Relaxed surfaces of Pr3CsRu6Ir2Si6As2 (P-4m2)

Miller indices refer to the conventional cell with roughly a = 4.2 Å, c = 22.1 Å. A slab's termination, or an adsorbate's site, needn't be the most stable one. Unless it was free, the lattice is the bulk crystal's, which may come from another functional.

A (001) slab (4 As, 2 Cs, 4 Ir, 6 Pr, 12 Ru and 12 Si atoms), relaxed in r2SCAN:
40
Lattice="5.9021 0 0 0 5.9021 0 0 0 38.5439" pbc="T T F"
Cs 0 0 8.536
As 2.951 0 10.517
As 0 2.951 10.517
Ir 1.478 1.478 11.807
Ru 4.421 1.481 11.778
Ru 1.481 4.421 11.778
Ir 4.424 4.424 11.807
Si 0 0 12.934
Si 2.951 2.951 12.943
Pr 2.951 0 14.34
Pr 0 2.951 14.34
Si 0 0 15.636
Si 2.951 2.951 15.64
Ru 1.476 1.476 16.764
Ru 4.426 1.476 16.764
Ru 1.476 4.426 16.764
Ru 4.426 4.426 16.764
Si 2.951 0 17.876
Si 0 2.951 17.876
Pr 0 0 19.268
Pr 2.951 2.951 19.276
Si 2.951 0 20.668
Si 0 2.951 20.668
Ru 1.475 1.475 21.78
Ru 4.427 1.475 21.78
Ru 1.475 4.427 21.78
Ru 4.427 4.427 21.78
Si 0 0 22.904
Si 2.951 2.951 22.908
Pr 2.951 0 24.204
Pr 0 2.951 24.204
Si 0 0 25.601
Si 2.951 2.951 25.609
Ir 4.429 1.473 26.736
Ir 1.473 4.429 26.736
Ru 1.47 1.47 26.766
Ru 4.432 4.432 26.766
As 2.951 0 28.027
As 0 2.951 28.027
Cs 2.951 2.951 30.008

A (112) slab (8 As, 4 Cs, 8 Ir, 12 Pr, 24 Ru and 24 Si atoms), relaxed in r2SCAN:
80
Lattice="5.9021 0 0 0 22.9363 0 0 0 28.1943" pbc="T T F"
Si 5.866 15.453 8.242
Pr 2.952 16.711 8.555
Si 0 17.83 8.96
Ru 1.441 1.248 9.212
Ru 4.456 1.252 9.211
As 5.863 7.217 9.288
Cs 2.928 9.763 9.259
Ru 4.374 14.006 9.292
Ir 1.504 14.063 9.295
Si 2.953 20.317 9.666
Pr 0 21.658 9.783
As 0.008 12.331 10.188
Si 2.953 22.778 10.246
Ru 1.482 18.737 10.492
Ru 4.429 18.743 10.498
Ir 1.467 6.015 10.617
Ru 4.392 5.987 10.623
Pr 2.938 3.265 10.79
Si 5.9 2.017 10.868
Si 2.956 14.655 11.002
Pr 0.006 15.863 11.363
Si 0.009 4.498 11.593
Si 2.957 17.238 11.636
Ru 1.491 0.545 11.979
Ru 4.419 0.545 11.98
Ru 1.486 13.067 11.999
Ir 4.449 13.1 12.01
As 2.949 6.937 12.236
Si 0.006 19.413 12.24
Cs 5.898 9.201 12.549
Pr 2.957 20.72 12.765
As 2.965 11.508 13.141
Si 0.005 22.026 13.086
Ir 4.45 5.243 13.32
Ru 1.477 5.261 13.332
Ru 1.478 17.91 13.353
Ru 4.437 17.907 13.354
Si 2.958 1.225 13.71
Si 0.014 13.809 13.749
Pr 0.013 2.466 14.038
Pr 2.964 15.155 14.156
Si 2.965 3.811 14.445
Si 0.007 16.396 14.484
Ru 1.486 22.65 14.84
Ru 4.429 22.647 14.841
Ir 1.499 12.377 14.875
Ru 4.428 12.359 14.862
As 0.014 6.112 15.053
Si 2.956 18.531 15.109
Pr 0.006 19.837 15.43
Cs 2.947 8.42 15.646
As 5.9 10.683 15.959
Si 2.957 21.144 15.954
Ir 1.498 4.52 16.184
Ru 4.437 4.554 16.195
Ru 1.468 17.076 16.215
Ru 4.442 17.076 16.216
Si 0.006 0.383 16.558
Si 2.96 13.122 16.601
Pr 2.957 1.758 16.831
Si 0.005 2.966 17.192
Si 2.949 15.604 17.326
Pr 5.889 14.356 17.404
Ru 1.441 11.633 17.572
Ir 4.418 11.606 17.578
Ru 1.478 21.814 17.696
Ru 4.433 21.82 17.702
Si 0.002 17.779 17.948
As 2.959 5.29 18.006
Pr 2.951 18.899 18.411
Si 0.002 20.239 18.529
Ru 1.423 3.614 18.902
Ir 4.455 3.557 18.899
Cs 5.879 7.858 18.936
As 2.912 10.403 18.906
Ru 1.505 16.368 18.983
Ru 4.392 16.373 18.982
Si 2.951 22.727 19.234
Pr 0.001 0.91 19.64
Si 2.915 2.168 19.952

A (100) slab (6 As, 3 Cs, 6 Ir, 9 Pr, 18 Ru and 18 Si atoms), relaxed in r2SCAN with the first 20 atoms held:
60
Lattice="4.1734 0 0 0 22.1639 0 0 0 26.8136" pbc="T T F"
Pr 0 0 12.363
Ru 2.087 2.509 12.363
Si 0 3.635 12.363
Si 0 6.333 12.363
Ru 2.087 7.493 12.363
Cs 0 11.082 12.363
Ir 2.087 14.697 12.363
Si 0 15.831 12.363
Si 0 18.529 12.363
Ru 2.087 19.655 12.363
Si 2.087 1.399 14.45
Ru 0 2.509 14.45
Pr 2.087 4.933 14.45
Ir 0 7.467 14.45
As 2.087 8.75 14.45
As 2.087 13.413 14.45
Ru 0 14.671 14.45
Pr 2.087 17.231 14.45
Ru 0 19.655 14.45
Si 2.087 20.765 14.45
Pr 0 0.002 8.143
Cs 0 11.155 8.101
Ru 2.087 2.373 8.241
Si 0 3.513 8.178
Si 0 6.18 8.212
Si 0 15.96 8.183
Si 0 18.649 8.171
Ru 2.087 19.791 8.234
Ru 2.087 7.275 8.363
Ir 2.087 14.937 8.396
Pr 2.087 4.895 10.208
Pr 2.087 17.284 10.198
Si 2.087 1.324 10.318
Ru 0 2.432 10.291
Ir 0 7.421 10.279
As 2.087 8.721 10.257
As 2.087 13.431 10.268
Ru 0 14.705 10.294
Ru 0 19.73 10.287
Si 2.087 20.838 10.315
Si 0 6.222 16.421
Si 0 15.945 16.406
Ru 2.087 2.511 16.546
Si 0 3.64 16.514
Ru 2.087 7.393 16.516
Ir 2.087 14.803 16.516
Si 0 18.507 16.506
Ru 2.087 19.635 16.539
Pr 0 22.148 16.67
Cs 0 11.14 17.176
Ir 0 7.192 18.479
Ru 0 15.049 18.495
Ru 0 2.516 18.571
Ru 0 19.604 18.578
Si 2.087 1.448 18.655
Pr 2.087 5.01 18.748
Si 2.087 20.683 18.658
Pr 2.087 17.208 18.809
As 2.087 8.191 18.927
As 2.087 14.055 18.932

A (101) slab (6 As, 3 Cs, 6 Ir, 9 Pr, 18 Ru and 18 Si atoms), relaxed in r2SCAN with the first 24 atoms held:
60
Lattice="4.1734 0 0 0 22.5534 0 0 0 29.6343" pbc="T T F"
Pr 2.087 3.689 12.535
Si 0 14.785 12.501
Ir 0 6.179 13.004
Si 0 17.437 13
As 2.087 7.441 13.242
Ru 2.087 18.543 13.209
Pr 0 21.009 13.673
Ru 2.087 0.921 14.137
As 2.087 12.023 14.104
Si 0 2.028 14.346
Ru 0 13.259 14.337
Si 0 4.679 14.845
Pr 2.087 15.775 14.811
Ru 2.087 5.819 15.06
Ru 0 18.157 15.26
Si 2.087 19.248 15.465
Cs 0 9.346 15.724
Si 2.087 21.997 15.983
Ru 0 0.535 16.188
Ir 2.087 12.899 16.393
Pr 2.087 2.917 16.637
Si 0 14.013 16.603
Ir 0 5.407 17.105
Si 0 16.664 17.102
Ir 2.087 14.772 8.419
Si 0 15.809 8.42
Si 0 18.369 8.906
Ru 2.087 19.475 9.181
Pr 0 21.81 9.528
As 2.087 12.932 9.95
Ru 2.087 1.585 10.078
Si 0 2.712 10.243
Ru 0 14.139 10.246
Pr 2.087 16.63 10.664
Si 0 5.311 10.764
Ru 2.087 6.363 11.108
Ru 0 19.02 11.19
Cs 0 10.132 11.352
Si 2.087 20.099 11.423
Si 2.087 0.146 11.906
Ru 0 1.238 12.092
Ir 2.087 13.68 12.287
Ru 2.087 17.757 17.326
As 2.087 6.642 17.387
Pr 0 20.191 17.901
Ru 2.087 0.142 18.25
Si 0 1.258 18.427
Ru 0 12.649 18.396
As 2.087 11.601 18.647
Si 0 3.807 18.815
Pr 2.087 14.794 19.018
Ru 2.087 4.93 19.136
Ru 0 17.348 19.33
Si 2.087 18.387 19.601
Cs 0 8.299 20.076
Si 2.087 21.264 20.13
Ru 0 22.331 20.243
Pr 2.087 2.184 20.879
Ir 0 4.385 21.021
As 2.087 5.288 21.651

A (102) slab (6 As, 3 Cs, 6 Ir, 9 Pr, 18 Ru and 18 Si atoms), relaxed in r2SCAN with the first 22 atoms held:
60
Lattice="4.1734 0 0 0 23.6835 0 0 0 29.4636" pbc="T T F"
Si 0 13.344 12.495
Si 0 2.985 13.053
Si 2.087 21.315 13.267
Si 0 15.869 13.446
Ru 2.087 4.07 13.462
As 2.087 10.347 13.596
Ru 0 22.354 13.659
Ru 2.087 16.923 13.843
Ru 0 11.523 14.039
Pr 2.087 0.939 14.513
Cs 0 7.429 14.727
Pr 0 19.271 14.727
Pr 2.087 13.919 14.941
Ir 0 3.31 15.406
Ru 2.087 21.619 15.611
Ru 0 16.188 15.796
As 2.087 4.512 15.858
Ir 2.087 10.812 16.001
Si 0 22.673 16.008
Si 2.087 17.227 16.187
Si 0 11.873 16.401
Si 0 1.514 16.959
Ir 2.087 13.999 8.467
Si 0 15.019 8.644
Si 2.087 23.007 9.386
Si 0 17.438 9.571
As 2.087 11.929 9.669
Ru 0 0.217 9.82
Ru 2.087 18.45 9.999
Ru 0 13.074 10.163
Pr 2.087 2.639 10.585
Cs 0 8.965 10.696
Pr 0 20.796 10.695
Pr 2.087 15.455 11.008
As 2.087 5.768 11.519
Ir 0 4.684 11.562
Ru 2.087 23.128 11.706
Ru 0 17.722 11.926
Si 0 0.509 12.145
Ir 2.087 12.288 12.096
Si 2.087 18.75 12.314
Si 2.087 19.785 17.135
Si 0 14.34 17.303
Ru 2.087 2.593 17.363
Ru 0 20.819 17.527
Ru 2.087 15.409 17.745
Ru 0 10.199 17.913
As 2.087 9.123 17.962
Pr 2.087 23.093 18.458
Pr 0 17.711 18.749
Cs 0 5.915 18.761
Pr 2.087 12.181 18.925
Ir 0 1.758 19.286
Ru 2.087 20.09 19.447
Ru 0 14.621 19.63
As 2.087 2.941 19.771
Si 0 21.096 19.879
Si 2.087 15.506 20.068
Si 0 23.55 20.785
Ru 2.087 0.937 21.041

A (102) slab (10 As, 5 Cs, 10 Ir, 15 Pr, 30 Ru and 30 Si atoms), relaxed in r2SCAN with the first 22 atoms held:
100
Lattice="4.1734 0 0 0 23.6835 0 0 0 37.2749" pbc="T T F"
Si 0 11.873 16.401
Si 0 1.514 16.959
Si 2.087 19.844 17.173
Ru 2.087 2.6 17.368
Si 0 14.398 17.352
As 2.087 8.876 17.502
Ru 0 20.883 17.564
Ru 2.087 15.452 17.749
Ru 0 10.053 17.945
Pr 2.087 23.152 18.418
Cs 0 5.958 18.633
Pr 0 17.8 18.633
Pr 2.087 12.448 18.847
Ir 0 1.84 19.311
Ru 2.087 20.148 19.517
Ru 0 14.717 19.702
As 2.087 3.041 19.764
Ir 2.087 9.342 19.907
Si 0 21.202 19.914
Si 2.087 15.756 20.093
Si 0 10.403 20.307
Si 0 0.043 20.865
Ir 2.087 14.009 8.49
Si 0 15.029 8.667
Si 2.087 23.032 9.384
Si 0 17.447 9.559
As 2.087 11.942 9.692
Ru 0 0.242 9.831
Ru 2.087 18.465 9.978
Ru 0 13.092 10.193
Pr 2.087 2.617 10.596
Cs 0 8.972 10.684
Pr 0 20.816 10.663
Pr 2.087 15.484 11.021
Ir 0 4.588 11.622
As 2.087 5.691 11.552
Ru 2.087 23.135 11.704
Ru 0 17.755 11.912
Ir 2.087 12.315 12.118
Si 0 0.496 12.167
Si 2.087 18.791 12.29
Si 0 13.384 12.528
Si 0 2.891 13.167
Si 2.087 21.296 13.223
Ru 2.087 4.014 13.483
Si 0 15.931 13.461
As 2.087 10.352 13.585
Ru 0 22.325 13.63
Ru 2.087 16.99 13.843
Ru 0 11.53 14.039
Pr 2.087 0.925 14.533
Cs 0 7.385 14.605
Pr 0 19.286 14.724
Pr 2.087 13.943 14.935
Ir 0 3.33 15.464
Ru 2.087 21.608 15.592
Ru 0 16.209 15.808
As 2.087 4.53 15.864
Ir 2.087 10.811 15.998
Si 0 22.653 15.987
Si 2.087 17.245 16.201
Si 2.087 18.356 21.068
Ru 2.087 1.136 21.277
Si 0 12.947 21.277
As 2.087 7.391 21.406
Ru 0 19.394 21.46
Ru 2.087 13.991 21.673
Ru 0 8.566 21.798
Pr 2.087 21.656 22.327
Pr 0 16.314 22.541
Cs 0 4.553 22.693
Pr 2.087 10.987 22.735
Ir 0 0.355 23.215
Ru 2.087 18.61 23.422
Ru 0 13.277 23.634
As 2.087 1.565 23.679
Ir 2.087 7.933 23.791
Si 0 19.671 23.811
Si 2.087 14.304 24.041
Si 0 9.034 24.097
Si 0 22.207 24.729
Si 2.087 16.803 24.969
Si 0 11.416 25.095
Ru 2.087 23.302 25.147
Ru 0 17.842 25.352
Ru 2.087 12.462 25.559
As 2.087 6.268 25.744
Ru 0 7.366 25.675
Pr 2.087 20.122 26.253
Cs 0 2.957 26.567
Pr 0 14.755 26.598
Pr 2.087 9.277 26.733
Ir 0 22.479 27.06
Ru 2.087 17.135 27.278
Ru 0 11.653 27.431
As 2.087 23.663 27.553
Si 0 18.143 27.704
Si 2.087 12.541 27.882
Si 0 20.601 28.57
Ru 2.087 21.666 28.831

A (201) slab (10 As, 5 Cs, 10 Ir, 15 Pr, 30 Ru and 30 Si atoms), relaxed in r2SCAN with the first 36 atoms held:
100
Lattice="4.1734 0 0 0 44.5238 0 0 0 26.5491" pbc="T T F"
Si 2.087 23.263 11.437
Ru 2.087 2.106 11.541
Ru 0 24.369 11.541
Si 0 3.228 11.647
Pr 2.087 26.782 11.769
Si 0 5.914 11.9
Ru 2.087 7.069 12.009
Ir 0 29.305 12.006
As 2.087 30.583 12.127
Cs 0 10.642 12.345
As 2.087 35.225 12.564
Ir 2.087 14.241 12.684
Ru 0 36.477 12.681
Si 0 15.37 12.79
Pr 2.087 39.026 12.921
Si 0 18.056 13.043
Ru 2.087 19.177 13.149
Ru 0 41.44 13.149
Si 2.087 42.545 13.253
Pr 0 21.675 13.384
Si 2.087 0.806 13.515
Ru 0 1.911 13.619
Ru 2.087 24.173 13.619
Si 0 25.294 13.725
Pr 2.087 4.324 13.846
Si 0 27.98 13.977
Ir 0 6.847 14.084
Ru 2.087 29.135 14.086
As 2.087 8.125 14.204
Cs 0 32.708 14.423
As 2.087 12.768 14.641
Ru 0 14.02 14.759
Ir 2.087 36.308 14.761
Si 0 37.436 14.868
Pr 2.087 16.568 14.999
Si 0 40.122 15.121
Cs 0 11.149 8.227
As 2.087 36.266 8.163
Si 0 15.889 8.639
Pr 2.087 39.405 8.587
Ru 0 37.225 8.688
Ir 2.087 14.849 8.761
Si 0 18.569 8.89
Ru 2.087 19.704 9.049
Ru 0 41.793 9.036
Si 2.087 42.874 9.057
Pr 0 22.091 9.208
Si 2.087 1.247 9.343
Ru 0 2.305 9.508
Ru 2.087 24.514 9.492
Si 0 25.65 9.548
Pr 2.087 4.895 9.639
As 2.087 8.171 9.657
Si 0 28.258 9.855
Cs 0 33.38 9.888
Ir 0 7.144 10.004
Ru 2.087 29.342 10.089
As 2.087 13.165 10.478
Ru 0 14.444 10.625
Ir 2.087 36.803 10.633
Pr 2.087 17.018 10.777
Si 0 37.93 10.852
Si 0 40.498 10.989
Ru 0 19.457 11.09
Ru 2.087 41.627 11.067
Si 2.087 20.561 11.215
Pr 0 44.123 11.198
Ru 0 19.042 15.217
Ru 2.087 41.239 15.238
Si 2.087 20.147 15.302
Si 2.087 22.786 15.545
Pr 0 43.715 15.574
Ru 2.087 1.711 15.706
Ru 0 23.887 15.669
Si 0 2.845 15.779
Si 0 5.421 15.928
Pr 2.087 26.326 15.981
Ru 2.087 6.577 16.132
Ir 0 28.795 16.166
As 2.087 30.056 16.341
Ir 2.087 14.095 16.653
Ru 0 36.306 16.795
Cs 0 10.109 16.891
Si 0 15.104 16.951
As 2.087 35.292 17.098
Si 0 17.739 17.194
Pr 2.087 38.502 17.226
Ru 2.087 18.883 17.259
Ru 0 41.024 17.272
Si 2.087 42.088 17.442
Pr 0 21.249 17.575
Si 2.087 0.46 17.706
Ru 0 1.533 17.723
Ru 2.087 23.635 17.709
Si 0 24.751 17.882
Pr 2.087 4.004 18.138
Ir 0 6.203 18.065
Si 0 27.348 18.097
Ru 2.087 28.459 18.091
As 2.087 7.158 18.607

A (201) slab (10 As, 5 Cs, 10 Ir, 15 Pr, 30 Ru and 30 Si atoms), relaxed in r2SCAN with the first 41 atoms held:
100
Lattice="4.1734 0 0 0 44.5238 0 0 0 28.2877" pbc="T T F"
Cs 0 10.642 12.006
As 2.087 35.225 12.225
Ir 2.087 14.241 12.345
Ru 0 36.477 12.343
Si 0 15.37 12.451
Pr 2.087 39.026 12.583
Si 0 18.056 12.704
Ru 2.087 19.177 12.81
Ru 0 41.44 12.81
Si 2.087 42.545 12.914
Pr 0 21.675 13.045
Si 2.087 0.806 13.176
Ru 0 1.911 13.28
Ru 2.087 24.173 13.28
Si 0 25.294 13.386
Pr 2.087 4.324 13.507
Si 0 27.98 13.639
Ir 0 6.847 13.745
Ru 2.087 29.135 13.747
As 2.087 8.125 13.865
Cs 0 32.708 14.084
As 2.087 12.768 14.302
Ru 0 14.02 14.42
Ir 2.087 36.308 14.423
Si 0 37.436 14.529
Pr 2.087 16.568 14.66
Si 0 40.122 14.782
Ru 0 18.982 14.887
Ru 2.087 41.244 14.887
Si 2.087 20.087 14.991
Pr 0 43.741 15.122
Si 2.087 22.872 15.254
Ru 2.087 1.715 15.358
Ru 0 23.977 15.358
Si 0 2.837 15.463
Pr 2.087 26.391 15.585
Si 0 5.523 15.716
Ru 2.087 6.678 15.825
Ir 0 28.913 15.822
As 2.087 30.191 15.943
Cs 0 10.251 16.161
Si 0 15.995 8.299
Ir 2.087 14.963 8.396
Si 0 18.598 8.541
Ru 2.087 19.727 8.714
Pr 0 22.074 8.836
Ru 2.087 24.431 9.164
Si 0 25.568 9.209
Si 0 28.223 9.49
Ru 2.087 29.302 9.746
Cs 0 33.206 9.831
As 2.087 13.273 10.096
Ru 0 14.506 10.273
Pr 2.087 17.03 10.449
Si 0 37.943 10.378
Ir 2.087 36.912 10.492
Si 0 40.56 10.608
Ru 0 19.461 10.755
Ru 2.087 41.693 10.763
Si 2.087 20.557 10.888
Pr 0 44.128 10.976
Si 2.087 23.188 11.131
Ru 2.087 2.048 11.227
Ru 0 24.292 11.21
Si 0 3.183 11.281
Pr 2.087 26.754 11.354
Si 0 5.791 11.602
Ir 0 29.26 11.666
Ru 2.087 6.846 11.824
As 2.087 30.557 11.77
Ru 0 36.238 16.436
Ir 2.087 13.956 16.487
Si 0 15.105 16.486
Si 0 17.646 16.826
As 2.087 35.225 16.808
Pr 2.087 38.428 16.849
Ru 0 41.07 16.91
Ru 2.087 18.766 16.965
Si 2.087 42.155 17.068
Si 2.087 0.404 17.325
Pr 0 21.254 17.333
Ru 0 1.493 17.373
Ru 2.087 23.784 17.446
Si 0 24.91 17.519
Si 0 27.49 17.669
Pr 2.087 4.057 17.781
Ir 0 6.291 17.816
Ru 2.087 28.645 17.871
As 2.087 7.225 18.341
Ru 0 14.008 18.476
Cs 0 32.103 18.488
As 2.087 12.97 18.799
Pr 2.087 16.131 18.998
Ru 0 18.539 18.991
Si 2.087 19.605 19.176
Si 2.087 22.534 19.448
Ru 0 23.604 19.464
Ir 0 28.282 19.804
Pr 2.087 26.076 19.867
As 2.087 29.241 20.339

A (113) slab (8 As, 4 Cs, 8 Ir, 12 Pr, 24 Ru and 24 Si atoms), relaxed in r2SCAN with the first 33 atoms held:
80
Lattice="5.9021 0 0 2.9511 23.8667 0 0 0 27.4695" pbc="T T F"
Si 2.951 0.092 11.888
Ru 1.476 4.222 11.948
Ir 4.427 4.197 11.939
Cs 5.902 8.102 11.909
Ir 4.427 12.007 11.88
Ru 7.378 11.982 11.871
Si 2.951 16.112 11.931
Pr 5.902 1.297 12.369
As 2.951 10.267 12.774
Si 5.902 18.189 12.761
Ru 4.427 22.365 12.84
Ru 7.378 22.365 12.84
Si 2.951 2.597 12.888
Pr 2.951 19.488 13.28
Si 5.902 12.512 13.671
Ru 4.427 16.611 13.719
Ru 7.378 16.611 13.719
As 5.902 4.842 13.785
Si 5.902 20.787 13.799
Pr 2.951 13.812 14.19
Cs 2.951 7.007 14.65
Ir 1.476 10.912 14.621
Ru 4.427 10.888 14.611
Si 2.951 22.864 14.628
Ir 1.476 3.103 14.679
Ru 4.427 3.127 14.689
Si 5.902 15.018 14.672
Pr 2.951 0.202 15.109
As 5.902 9.172 15.515
Si 2.951 17.094 15.501
Si 5.902 1.502 15.629
Ru 4.427 21.27 15.58
Ru 7.378 21.271 15.581
As 5.848 6.549 8.178
Si 5.855 14.724 8.375
Cs 2.914 9.12 8.593
Pr 2.946 15.939 8.79
Si 5.887 1.196 9.257
Ir 1.469 5.198 9.327
Ru 4.351 5.161 9.319
Ru 4.361 13.174 9.262
Ir 7.396 13.232 9.273
Si 5.896 17.006 9.318
Pr 2.919 2.425 9.517
As 5.9 11.425 9.992
Si 5.896 3.6 10.165
Si 2.947 19.41 10.233
Ru 4.44 23.517 10.151
Ru 7.357 23.509 10.151
Pr 5.899 20.639 10.481
Ru 4.415 17.76 10.935
Ru 7.387 17.754 10.93
As 2.941 5.982 11.039
Si 2.945 13.656 11.029
Si 2.95 21.893 11.017
Pr 5.896 14.825 11.506
Pr 5.902 18.425 16.033
Si 2.951 11.508 16.406
Si 2.949 19.614 16.444
Ru 4.434 15.525 16.454
Ru 7.365 15.524 16.453
As 2.954 3.634 16.584
Ru 1.428 9.937 17.234
Ir 4.418 9.906 17.23
Ir 4.402 1.814 17.334
Ru 1.461 1.885 17.348
Pr 5.883 12.697 17.339
Si 2.943 13.943 17.403
Si 5.898 21.672 17.425
Pr 2.941 22.944 17.933
Cs 5.87 5.977 17.967
Si 2.898 0.304 18.235
Si 5.899 16.085 18.245
Ru 4.368 20.032 18.234
Ru 7.431 20.035 18.233
As 2.909 8.532 18.366
Pr 2.948 17.133 18.839
Ru 4.394 14.554 19.119
Ru 7.395 14.552 19.12
Si 5.899 18.511 19.133

A (113) slab (8 As, 4 Cs, 8 Ir, 12 Pr, 24 Ru and 24 Si atoms), relaxed in r2SCAN with the first 33 atoms held:
80
Lattice="5.9021 0 0 2.9511 23.8667 0 0 0 26.9507" pbc="T T F"
Si 5.902 0.204 11.449
As 2.951 8.126 11.436
Ru 4.427 19.895 11.37
Ru 7.378 19.895 11.37
Pr 5.902 17.096 11.841
Si 2.951 2.281 12.279
Ru 1.476 6.411 12.34
Ir 4.427 6.387 12.33
Cs 5.902 10.291 12.301
Ir 4.427 14.196 12.272
Ru 7.378 14.172 12.262
Si 2.951 18.302 12.323
Pr 5.902 3.486 12.76
Ru 1.476 0.688 13.231
Ru 4.427 0.688 13.231
As 2.951 12.457 13.166
Si 5.902 20.378 13.152
Si 2.951 4.786 13.28
Pr 2.951 21.677 13.671
Si 5.902 14.701 14.062
Ru 4.427 18.8 14.111
Ru 7.378 18.8 14.111
As 5.902 7.031 14.176
Si 5.902 22.976 14.19
Pr 2.951 16.002 14.582
Si 5.902 1.186 15.019
Cs 2.951 9.197 15.041
Ru 4.427 13.077 15.002
Ir 7.378 13.101 15.012
Ir 1.476 5.292 15.07
Ru 4.427 5.316 15.08
Si 5.902 17.207 15.063
Pr 2.951 2.392 15.501
Pr 2.952 23.768 8.376
As 5.865 8.776 8.579
Si 5.854 16.978 8.732
Ru 7.294 21.071 8.745
Si 2.952 1.121 8.757
Ru 4.512 21.08 8.751
Cs 2.924 11.348 9.03
Pr 2.946 18.347 8.988
Si 5.901 19.381 9.601
Si 5.895 3.426 9.733
Ir 1.468 7.39 9.711
Ru 4.381 7.366 9.706
Ru 4.376 15.448 9.658
Ir 7.394 15.513 9.668
Pr 2.925 4.666 9.908
Ru 1.489 1.786 10.427
Ru 4.409 1.785 10.428
As 5.905 13.697 10.364
Si 2.949 21.492 10.419
Si 5.898 5.802 10.548
Pr 5.902 22.671 10.871
Si 2.95 15.876 11.433
Si 5.902 3.613 15.907
As 5.89 11.296 15.897
Si 2.948 19.293 15.937
Ru 4.416 23.447 15.955
Ru 7.389 23.45 15.957
Pr 5.902 20.683 16.591
Si 2.945 13.644 16.802
Ru 4.408 17.632 16.87
Ru 7.386 17.634 16.87
Si 2.949 21.838 16.897
As 2.953 5.793 16.979
Pr 5.87 14.795 17.43
Ir 4.416 12.043 17.616
Ru 7.314 12.073 17.617
Si 2.939 16.014 17.646
Ru 1.429 4.042 17.677
Ir 4.438 3.977 17.666
Si 2.949 0.082 17.753
Pr 5.895 1.115 18.352
Cs 5.869 8.103 18.357
Si 5.9 18.157 18.498
Si 2.904 2.495 18.589
Ru 4.427 22.372 18.593
Ru 7.378 22.38 18.598
As 2.899 10.664 18.742

A (111) slab (8 As, 4 Cs, 8 Ir, 12 Pr, 24 Ru and 24 Si atoms), relaxed in r2SCAN with the first 31 atoms held:
80
Lattice="5.9021 0 0 2.9511 22.3595 0 0 0 28.7388" pbc="T T F"
Cs 5.902 10.206 12.104
Ru 1.476 1.513 12.435
Ru 4.427 1.513 12.435
As 2.951 12.517 12.412
Si 5.902 14.913 12.731
Pr 2.951 16.301 12.916
Ir 4.427 6.428 13.09
Ru 1.476 6.454 13.093
Si 5.902 17.588 13.087
Si 2.951 19.805 13.382
Pr 5.902 21.191 13.567
Si 5.902 0.218 13.751
Si 2.951 2.435 14.047
Ru 4.427 13.569 14.04
Ir 7.378 13.595 14.044
Pr 5.902 3.721 14.218
Si 2.951 5.109 14.403
As 5.902 7.505 14.722
Ru 4.427 18.51 14.698
Ru 7.378 18.509 14.698
Cs 2.951 9.817 15.029
As 5.902 12.128 15.337
Ru 1.476 1.124 15.361
Ru 4.427 1.123 15.361
Si 2.951 14.524 15.656
Pr 5.902 15.912 15.841
Ir 1.476 6.038 16.015
Ru 4.427 6.064 16.018
Si 2.951 17.198 16.012
Si 5.902 19.415 16.307
Pr 2.951 20.802 16.492
Ir 7.441 14.548 8.447
Ru 4.369 14.557 8.42
Cs 2.921 10.509 8.739
As 5.852 7.873 8.904
As 5.88 13.007 9.405
Ru 1.438 1.804 9.613
Ru 4.451 1.808 9.613
Pr 5.917 16.618 9.852
Si 2.964 15.449 9.98
Ir 1.471 6.809 10.324
Ru 4.365 6.778 10.329
Si 2.956 17.888 10.292
Si 5.901 20.364 10.613
Pr 2.949 21.713 10.555
Si 2.949 0.55 10.841
Pr 2.931 4.046 10.929
Si 5.896 2.826 11.13
Ir 4.43 13.987 11.149
Ru 7.378 13.951 11.141
Si 5.9 5.436 11.497
Ru 4.444 18.94 11.732
Ru 7.362 18.939 11.731
As 2.943 7.966 11.804
Si 5.902 22.16 16.704
Si 5.901 2.002 16.993
Ir 4.42 13.212 16.995
Ru 7.381 13.195 16.975
Pr 2.946 3.389 17.072
Si 5.896 4.647 17.252
Ru 4.423 18.121 17.62
Ru 7.374 18.118 17.62
As 2.949 7.058 17.705
As 2.928 11.907 18.29
Ru 1.473 0.687 18.354
Ru 4.426 0.692 18.358
Si 5.924 14.247 18.444
Cs 5.875 9.46 18.494
Ru 1.417 5.542 18.842
Ir 4.444 5.488 18.849
Pr 2.95 15.646 18.914
Si 5.898 16.79 18.918
Si 2.947 19.061 19.224
Si 2.948 21.625 19.447
Pr 5.898 20.251 19.511
Si 2.944 1.817 19.745
Pr 5.895 2.975 19.969
Si 2.907 4.268 20.095
Ru 4.428 17.749 20.434
Ru 7.363 17.756 20.434
